Relaxed structures from a DFT study of an adlayer of atomic C on Al-terminated θ-CuAl2(001)

They can include metastable forms and reference structures, such as a clean host or a free molecule. Learned potentials proposed many of the starting structures, and made any amorphous part.

A slab (Al64C18Cu24), relaxed in rev-vdW-DF2 with the first 48 atoms held:
106
Lattice="12.0884 0 0 0 12.0884 0 0 0 22.5" pbc="T T F"
Al 3.979 0.957 6
Al 10.023 0.957 6
Al 0.957 2.065 6
Al 7.001 2.065 6
Al 5.088 3.979 6
Al 11.132 3.979 6
Al 2.065 5.088 6
Al 8.11 5.088 6
Al 3.979 7.001 6
Al 10.023 7.001 6
Al 0.957 8.11 6
Al 7.001 8.11 6
Al 5.088 10.023 6
Al 11.132 10.023 6
Al 2.065 11.132 6
Al 8.11 11.132 6
Cu 0 0 7.218
Cu 6.044 0 7.218
Cu 3.022 3.022 7.218
Cu 9.066 3.022 7.218
Cu 0 6.044 7.218
Cu 6.044 6.044 7.218
Cu 3.022 9.066 7.218
Cu 9.066 9.066 7.218
Al 2.065 0.957 8.435
Al 8.11 0.957 8.435
Al 5.088 2.065 8.435
Al 11.132 2.065 8.435
Al 0.957 3.979 8.435
Al 7.001 3.979 8.435
Al 3.979 5.088 8.435
Al 10.023 5.088 8.435
Al 2.065 7.001 8.435
Al 8.11 7.001 8.435
Al 5.088 8.11 8.435
Al 11.132 8.11 8.435
Al 0.957 10.023 8.435
Al 7.001 10.023 8.435
Al 3.979 11.132 8.435
Al 10.023 11.132 8.435
Cu 0 0 9.653
Cu 6.044 0 9.653
Cu 3.022 3.022 9.653
Cu 9.066 3.022 9.653
Cu 0 6.044 9.653
Cu 6.044 6.044 9.653
Cu 3.022 9.066 9.653
Cu 9.066 9.066 9.653
Al 5.007 9.968 10.649
Al 8.142 11.271 10.58
Al 4.058 0.938 10.748
Al 2.046 5.132 10.725
Al 8.116 5.105 10.713
Al 7.031 8.143 10.66
Al 0.938 8.173 10.674
Al 11.055 10.078 10.732
Al 0.995 2.087 10.817
Al 7.117 2.067 10.831
Al 1.925 11.157 10.777
Al 4.042 7.029 10.863
Al 10.034 7.076 10.896
Al 10.268 0.905 10.981
Al 5.129 4.111 11.004
Al 11.158 4.088 10.996
Cu 2.867 9.214 12.036
Cu 9.149 3.122 12.102
Cu 3.032 3.241 12.106
Cu 0.189 6.282 12.148
Cu 8.962 9.425 12.064
Cu 6.453 6.222 12.237
Cu 5.875 11.425 12.379
C 7.792 11.136 12.485
C 1.004 8.116 12.64
C 7.007 8.191 12.603
C 4.302 0.487 12.737
C 4.418 6.726 12.762
C 10.377 6.878 12.839
C 1.857 11.068 12.774
Cu 11.993 11.298 12.795
C 7.446 2.236 12.917
C 1.334 2.298 12.868
C 4.923 3.652 13.03
Al 8.519 0.686 13.144
Al 2.426 0.79 13.073
C 10.959 3.776 13.091
C 10.437 0.416 13.155
Al 5.54 1.856 13.197
Al 11.552 1.954 13.332
Al 5.079 8.499 13.421
Al 6.853 4.048 13.477
Al 0.843 4.135 13.494
Al 9.75 5.171 13.536
Al 11.104 8.582 13.516
Al 3.858 5.077 13.662
Al 2.48 7.186 13.657
Al 8.508 7.386 13.671
Al 3.824 10.803 13.778
Al 7.386 9.828 13.927
C 7.88 5.543 13.967
Al 1.449 9.585 14.096
C 2.04 5.388 14.223
C 3.265 8.93 14.248
C 5.611 10.38 14.241
C 9.194 9.175 14.259
Al 10.139 10.877 14.399
C 11.845 10.149 14.641

A slab (Al64C18Cu24), relaxed in rev-vdW-DF2 with the first 48 atoms held:
106
Lattice="12.0884 0 0 0 12.0884 0 0 0 22.5" pbc="T T F"
Al 3.979 0.957 6
Al 10.023 0.957 6
Al 0.957 2.065 6
Al 7.001 2.065 6
Al 5.088 3.979 6
Al 11.132 3.979 6
Al 2.065 5.088 6
Al 8.11 5.088 6
Al 3.979 7.001 6
Al 10.023 7.001 6
Al 0.957 8.11 6
Al 7.001 8.11 6
Al 5.088 10.023 6
Al 11.132 10.023 6
Al 2.065 11.132 6
Al 8.11 11.132 6
Cu 0 0 7.218
Cu 6.044 0 7.218
Cu 3.022 3.022 7.218
Cu 9.066 3.022 7.218
Cu 0 6.044 7.218
Cu 6.044 6.044 7.218
Cu 3.022 9.066 7.218
Cu 9.066 9.066 7.218
Al 2.065 0.957 8.435
Al 8.11 0.957 8.435
Al 5.088 2.065 8.435
Al 11.132 2.065 8.435
Al 0.957 3.979 8.435
Al 7.001 3.979 8.435
Al 3.979 5.088 8.435
Al 10.023 5.088 8.435
Al 2.065 7.001 8.435
Al 8.11 7.001 8.435
Al 5.088 8.11 8.435
Al 11.132 8.11 8.435
Al 0.957 10.023 8.435
Al 7.001 10.023 8.435
Al 3.979 11.132 8.435
Al 10.023 11.132 8.435
Cu 0 0 9.653
Cu 6.044 0 9.653
Cu 3.022 3.022 9.653
Cu 9.066 3.022 9.653
Cu 0 6.044 9.653
Cu 6.044 6.044 9.653
Cu 3.022 9.066 9.653
Cu 9.066 9.066 9.653
Al 0.838 8.212 10.601
Al 10.078 0.959 10.653
Al 8.101 5.049 10.72
Al 4.046 7.03 10.717
Al 7.021 8.134 10.676
Al 4.987 9.984 10.659
Al 8.1 11.208 10.674
Al 3.992 0.845 10.756
Al 0.962 2.01 10.835
Al 7.138 1.951 10.895
Al 5.174 3.957 10.893
Al 11.062 4.05 10.93
Al 1.984 5.067 10.866
Al 1.76 11.147 10.91
Al 10.007 7.05 10.964
Al 10.969 10.319 11.054
Cu 2.777 9.288 12.016
Cu 9.143 2.84 12.103
Cu 3.03 2.975 12.081
Cu 8.932 9.322 12.134
Cu 0.119 6.297 12.217
Cu 6.516 6.167 12.257
Cu 5.887 11.348 12.46
C 4.482 6.72 12.596
C 7.074 8.149 12.621
C 0.854 8.192 12.56
C 7.83 11.06 12.582
C 4.245 0.376 12.757
C 1.172 2.095 12.877
C 4.911 3.549 12.95
C 10.34 6.794 12.926
C 1.713 10.971 12.937
C 7.435 2.064 12.995
C 10.799 3.576 13.03
C 1.886 5.299 13.008
Al 2.36 0.67 13.133
Al 5.511 1.743 13.191
Al 2.521 7.186 13.246
Al 8.655 0.553 13.334
Al 0.62 3.901 13.273
Al 3.836 5.048 13.254
Al 11.342 1.698 13.45
Al 5.115 8.455 13.363
Cu 11.887 11.252 13.419
Al 6.84 3.917 13.458
Al 9.659 5.049 13.476
Al 10.99 8.48 13.743
Al 8.479 7.307 13.798
Al 3.782 10.7 13.841
C 7.804 5.459 13.94
Al 7.392 9.773 14.024
C 10.36 0.252 14.22
C 3.263 8.777 14.165
Al 1.424 9.399 14.202
C 5.591 10.298 14.261
C 9.12 9.053 14.516
C 11.883 9.738 15.047
Al 10.203 10.599 15.118

A slab (Al64C20Cu24), relaxed in rev-vdW-DF2 with the first 48 atoms held:
108
Lattice="12.0884 0 0 0 12.0884 0 0 0 22.5" pbc="T T F"
Al 3.979 0.957 6
Al 10.023 0.957 6
Al 0.957 2.065 6
Al 7.001 2.065 6
Al 5.088 3.979 6
Al 11.132 3.979 6
Al 2.065 5.088 6
Al 8.11 5.088 6
Al 3.979 7.001 6
Al 10.023 7.001 6
Al 0.957 8.11 6
Al 7.001 8.11 6
Al 5.088 10.023 6
Al 11.132 10.023 6
Al 2.065 11.132 6
Al 8.11 11.132 6
Cu 0 0 7.218
Cu 6.044 0 7.218
Cu 3.022 3.022 7.218
Cu 9.066 3.022 7.218
Cu 0 6.044 7.218
Cu 6.044 6.044 7.218
Cu 3.022 9.066 7.218
Cu 9.066 9.066 7.218
Al 2.065 0.957 8.435
Al 8.11 0.957 8.435
Al 5.088 2.065 8.435
Al 11.132 2.065 8.435
Al 0.957 3.979 8.435
Al 7.001 3.979 8.435
Al 3.979 5.088 8.435
Al 10.023 5.088 8.435
Al 2.065 7.001 8.435
Al 8.11 7.001 8.435
Al 5.088 8.11 8.435
Al 11.132 8.11 8.435
Al 0.957 10.023 8.435
Al 7.001 10.023 8.435
Al 3.979 11.132 8.435
Al 10.023 11.132 8.435
Cu 0 0 9.653
Cu 6.044 0 9.653
Cu 3.022 3.022 9.653
Cu 9.066 3.022 9.653
Cu 0 6.044 9.653
Cu 6.044 6.044 9.653
Cu 3.022 9.066 9.653
Cu 9.066 9.066 9.653
Cu 0.586 2.295 10.316
Al 8.215 11.112 10.523
Al 6.575 2.572 10.576
Al 7.095 8.193 10.609
Al 0.843 8.262 10.572
Al 8.318 5.024 10.735
Al 2.233 11.498 10.724
Al 2.311 5.207 10.786
Al 4.326 7.277 10.88
Al 5.228 10.219 11.011
Al 11.323 4.125 11.177
Al 10.325 8.166 11.347
Al 10.073 1.167 11.445
Al 11.896 10.492 11.516
C 1.951 9.64 11.585
Cu 6.638 0.672 12.032
Cu 6.576 6.154 11.998
Cu 0.159 6.453 12.005
C 3.699 5.853 12.138
Al 2.063 2.67 12.182
C 6.519 9.211 12.187
C 8.552 11.898 12.208
C 2.364 0.617 12.258
C 5.523 2.31 12.263
Al 4.882 4.173 12.488
C 8.243 5.153 12.716
Al 4.127 0.981 12.937
Cu 9.18 3.415 12.905
Cu 3.366 10.453 12.926
C 3.8 7.017 13.033
Al 2.214 8.202 13.035
C 11.28 4.747 13.101
Cu 9.472 10.33 13.139
Al 9.879 6.107 13.216
C 9.72 8.098 13.304
C 10.244 1.833 13.417
Al 7.791 8.204 13.451
C 11.67 10.656 13.507
Al 6.743 10.858 13.502
Al 5.2 8.528 13.586
Al 1.249 11.851 13.672
Al 8.496 1.009 13.768
Al 11.923 2.799 13.949
C 0.766 7.29 13.899
Al 11.515 8.696 13.881
C 1.799 3.602 14.033
Al 0.913 5.338 13.977
C 4.827 10.351 14.228
Al 7.121 5.381 14.275
Al 11.022 0.252 14.398
Al 5.792 2.344 14.399
C 5.51 4.326 14.488
C 6.465 7.215 14.465
C 6.848 0.557 14.624
Al 4.781 6.174 14.636
Cu 3.62 3.926 14.745
C 4.054 1.481 14.92
C 0.538 1.068 14.997
Al 2.201 1.936 15.113
Al 5.074 11.979 15.258
